Relaxed structures: P42/mnm TaO2(110) on I41/amd YSi2(001)

4 cells of TaO2(110) on 5 of YSi2(001), with [001] along [1-10]; the film is strained by −0.1% and −2.1% in the plane and +0.8% along its normal. The learned potential PET-MAD placed the film on the substrate, for up to three pairs of terminations. DFT then relaxed up to 6 Å on each side of the interface, with the rest of the substrate held and the rest of the film rigid, and the same atoms of each slab alone.

The interface (64 O, 40 Si, 32 Ta and 20 Y atoms), relaxed in r2SCAN+rVV10:
156
Lattice="3.9527 3.9527 0 -11.8582 7.9054 0 0 0 40.96" pbc="T T F"
Si -1.973 3.947 6.503
Si 1.979 3.947 6.503
Si -9.879 7.899 6.503
Si -5.926 7.899 6.503
Si -1.973 7.899 6.503
Y 0.004 1.973 7.598
Y -7.901 5.926 7.598
Y -3.948 5.926 7.598
Y 0.005 5.926 7.598
Y -7.901 9.879 7.598
Si -1.973 3.949 8.79
Si 1.98 3.949 8.79
Si -9.879 7.902 8.79
Si -5.926 7.902 8.79
Si -1.973 7.902 8.79
Si -1.973 1.973 10.039
Si -5.926 5.926 10.039
Si -1.973 5.926 10.039
Si -9.878 9.879 10.039
Si -5.926 9.879 10.039
Y -3.953 3.952 11.231
Y 0 3.951 11.231
Y 3.953 3.951 11.231
Y -7.906 7.904 11.231
Y -3.953 7.904 11.231
Si -1.976 1.976 12.348
Si 1.976 1.976 12.348
Si -5.929 5.929 12.348
Si -1.976 5.929 12.348
Si -5.929 9.882 12.348
Si 0 1.976 13.6
Si -7.905 5.929 13.6
Si -3.953 5.929 13.6
Si 0 5.929 13.6
Si -7.905 9.882 13.6
Y 1.993 3.902 14.716
Y -1.96 3.951 14.725
Y -5.934 3.988 14.765
Y -9.859 7.904 14.787
Y -5.933 7.922 14.783
Si -0.057 1.877 15.927
Si 0.084 5.895 15.9
Si -3.918 6.057 15.941
Si -7.954 5.989 16.04
Si -7.809 9.819 16.039
Si -0.025 3.905 17.061
Si -3.909 3.969 17.05
Si -11.735 7.883 17.344
Si -3.908 7.979 17.377
Si -7.886 7.902 17.534
Y 1.979 2.137 18.066
Y -1.899 5.846 18.115
Y -5.837 5.93 18.117
Y -1.924 1.941 18.529
Y -5.897 9.813 18.687
Si 0.189 3.852 19.387
Si -3.928 3.966 19.39
Si -8.362 8.239 19.891
Si -2.196 7.864 20.094
Si -10.698 8.28 20.109
O -5.27 9.177 20.838
O -2.04 2.084 20.865
O -0.247 4.122 21.003
O -7.393 7.28 20.952
O -4.743 6.635 22.164
O 2.212 3.624 22.273
Ta -4.727 4.582 22.305
Ta -9.668 9.486 22.323
Ta -1.297 3.111 22.43
O -2.629 4.628 22.384
Ta 0.879 5.168 22.389
Ta -8.227 6.035 22.427
O -0.622 6.431 22.449
Ta -2.636 6.689 22.435
Ta -6.086 8.114 22.371
O -7.585 9.527 22.42
Ta -7.595 11.562 22.489
O 0.171 1.803 22.625
O -6.738 4.853 22.722
O -9.519 7.46 22.811
O -0.167 4.163 23.915
O -7.1 7.172 23.918
O -2.241 2.102 23.989
O -5.246 8.958 23.976
O -4.651 4.584 24.326
O -2.722 6.688 24.407
O -9.606 9.59 24.351
O -7.676 11.638 24.46
Ta -0.256 4.107 25.843
Ta -7.202 7.078 25.834
Ta -2.151 2.265 25.93
O -2.278 4.328 25.946
Ta -3.78 5.643 25.901
Ta -1.624 7.617 25.91
Ta -10.547 8.677 25.909
Ta -5.109 9.161 25.912
Ta -8.664 10.554 25.923
O -0.16 2.057 26.034
O 1.834 4.123 25.971
O -7.038 5.025 25.976
O -0.295 6.167 25.976
O -5.112 7.071 25.979
O -9.251 7.207 26.001
O -7.208 9.185 25.954
O -4.676 4.654 27.454
O -2.7 6.63 27.454
O -9.617 9.595 27.454
O -7.641 11.571 27.454
O -2.203 2.183 27.93
O -0.227 4.159 27.93
O -7.144 7.124 27.93
O -5.168 9.1 27.93
Ta -1.219 3.174 29.398
Ta 0.757 5.15 29.398
Ta -8.137 6.138 29.398
Ta -6.16 8.114 29.398
O -2.619 4.576 29.546
Ta -4.675 4.658 29.479
Ta -2.699 6.634 29.479
O -0.643 6.553 29.546
O -9.536 7.541 29.546
O -7.56 9.517 29.546
Ta -9.616 9.599 29.479
Ta -7.64 11.575 29.479
O 0.185 1.776 29.559
O 2.162 3.752 29.559
O -6.732 4.74 29.559
O -4.755 6.717 29.559
O -2.209 2.19 30.965
O -0.233 4.166 30.965
O -7.15 7.131 30.965
O -5.174 9.107 30.965
O -4.662 4.643 31.638
O -2.686 6.62 31.638
O -9.603 9.584 31.638
O -7.627 11.56 31.638
Ta -2.196 2.172 32.806
Ta -0.219 4.148 32.806
Ta -7.136 7.113 32.806
Ta -5.16 9.089 32.806
Ta -3.672 5.626 33.143
Ta -1.696 7.602 33.143
Ta -10.59 8.591 33.143
Ta -8.613 10.567 33.143
O -0.205 2.156 33.263
O 1.772 4.132 33.263
O -2.207 4.16 33.285
O -7.122 5.12 33.263
O -0.23 6.136 33.285
O -9.124 7.124 33.285
O -5.146 7.096 33.263
O -7.148 9.101 33.285
O -4.673 4.651 34.427
O -2.697 6.628 34.427
O -9.614 9.592 34.427
O -7.638 11.568 34.427

The strained slab of P42/mnm TaO2(110) alone (64 O and 32 Ta atoms), relaxed in r2SCAN+rVV10:
96
Lattice="3.9527 3.9527 0 -11.8582 7.9054 0 0 0 26.88" pbc="T T F"
O -2.182 2.169 6.721
O -0.235 4.145 6.721
O -7.096 7.07 6.72
O -5.211 9.163 6.723
O 2.208 3.686 7.835
O -4.655 6.632 7.932
O -9.62 7.644 7.926
O -7.588 9.513 7.905
O 0.272 1.685 7.959
Ta -1.238 3.187 8.02
O -2.671 4.624 7.988
O -6.761 4.736 8.013
Ta 0.784 5.115 8
Ta -8.19 6.201 8.018
O -0.63 6.537 7.971
Ta -6.077 8.04 8.001
Ta -4.738 4.583 8.274
Ta -2.627 6.684 8.341
Ta -7.688 11.506 8.282
Ta -9.56 9.644 8.365
O -2.167 2.144 9.51
O -0.202 4.123 9.508
O -7.114 7.138 9.518
O -5.218 9.13 9.517
O -4.656 4.682 10.127
O -7.613 11.582 10.126
O -2.697 6.614 10.186
O -9.619 9.59 10.199
O -7.054 5.011 11.528
O -0.334 6.229 11.503
Ta -2.253 2.119 11.646
O -0.169 2.136 11.609
O 1.87 4.018 11.567
O -2.258 4.215 11.617
Ta -0.163 4.21 11.649
Ta -7.192 7.061 11.633
O -5.085 7.074 11.629
O -9.212 7.274 11.592
O -7.203 9.132 11.61
Ta -5.108 9.16 11.631
Ta -3.709 5.612 11.717
Ta -1.655 7.662 11.722
Ta -10.675 8.604 11.731
Ta -8.531 10.585 11.729
O -4.663 4.656 13.213
O -2.687 6.632 13.213
O -9.604 9.597 13.213
O -7.628 11.573 13.213
O -2.191 2.185 13.689
O -0.214 4.161 13.689
O -7.131 7.126 13.689
O -5.155 9.102 13.689
Ta -1.207 3.175 15.157
Ta -4.663 4.66 15.239
Ta 0.77 5.152 15.157
Ta -8.124 6.14 15.157
Ta -2.687 6.636 15.239
Ta -6.148 8.116 15.157
Ta -9.604 9.601 15.239
Ta -7.627 11.577 15.239
O 0.198 1.778 15.318
O 2.175 3.754 15.318
O -2.606 4.578 15.306
O -6.719 4.742 15.318
O -0.63 6.554 15.306
O -4.743 6.718 15.318
O -9.524 7.542 15.306
O -7.547 9.519 15.306
O -2.197 2.191 16.725
O -0.22 4.168 16.725
O -7.138 7.132 16.725
O -5.161 9.108 16.725
O -4.65 4.645 17.398
O -2.673 6.621 17.398
O -9.591 9.586 17.398
O -7.614 11.562 17.398
Ta -2.183 2.174 18.566
Ta -0.207 4.15 18.566
Ta -7.124 7.114 18.566
Ta -5.147 9.091 18.566
Ta -3.66 5.628 18.902
Ta -1.683 7.604 18.902
Ta -10.577 8.592 18.902
Ta -8.601 10.569 18.902
O -0.192 2.157 19.022
O 1.784 4.134 19.022
O -2.194 4.162 19.045
O -7.11 5.122 19.022
O -0.218 6.138 19.045
O -9.111 7.126 19.045
O -5.133 7.098 19.022
O -7.135 9.102 19.045
O -4.661 4.653 20.186
O -2.684 6.629 20.186
O -9.601 9.594 20.186
O -7.625 11.57 20.186
